Computed properties of Cd2SnSe3S (Cc)

Cd2SnSe3S was derived from Cd2SnSe4 (I-4; itself a constructed crystal) by replacing 25% of the Se by S in an ordered pattern, then rearranging the Cd and Sn atoms into a pattern of space group Cc.

How was it computed?
We optimised the atoms and lattice with plane-wave HSE06 in VASP, keeping the symmetry. For comparison we relaxed it with r2SCAN (VASP) and the machine-learned potential PET-OMAD-S.

Computing times, on virtual CPUs of a shared Intel Xeon server
Method | k-points | One run
HSE06 (VASP) | 2×2×2 | 5.6 min on 6 CPUs
r2SCAN (VASP) | 4×4×4 | 3.5 min on 4 CPUs
TASK (VASP) | 4×4×4 | 3.3 min on 4 CPUs
PET-OMAD-S | n/a | under 1 s on 1 CPU
One run is the wall time to compute the 14-atom cell from scratch, at fixed geometry with those k-points, plus any analysis of its bands, orbitals and charges, which differs between methods. Semilocal runs correct the energies, forces and stresses of HSE06 (VASP) for a coarse k-mesh, and a single run's time leaves them out.

The formation energy's elemental references include the S8 molecule. The HSE06 k-mesh is coarse, which can put its gap about 0.05 eV off.

Where are the atoms?
The crystal is monoclinic, Cc (No. 9), with a = 12.292 Å, b = 8.152 Å, c = 8.155 Å, β = 90.7°. Its sites are S 4a (0.3871, 0.241, 0.510); Se 4a (0.1440, 0.052, 0.751), 4a (0.1294, 0.500, 0.256), 4a (0.3766, 0.749, 0.484); Cd 4a (0.0199, 0.007, 0.001), 4a (0.2594, 0.207, 0.258); Sn 4a (0.4949, 0.001, 0.003).

What does the calculation predict?
Band gap (eV): HSE06 gives 0.61, r2SCAN gives 0.10
Formation energy (eV/atom): HSE06 gives −0.515, r2SCAN gives −0.536, PET-OMAD-S gives −0.399
Volume per atom (Å³): HSE06 gives 29.18, r2SCAN gives 28.78, PET-OMAD-S gives 27.47
Bulk modulus (GPa): PET-OMAD-S gives 26

In HSE06 the valence edge is mainly Se p. The hybrid MN12-SX in the program VASP has no result, as it failed a test of convergence.

What is known of its stability?
At 0 K, PET-OMAD-S finds no imaginary vibration at the zone centre. In HSE06 another ordering, of space group Cm, lies 76 meV/atom lower.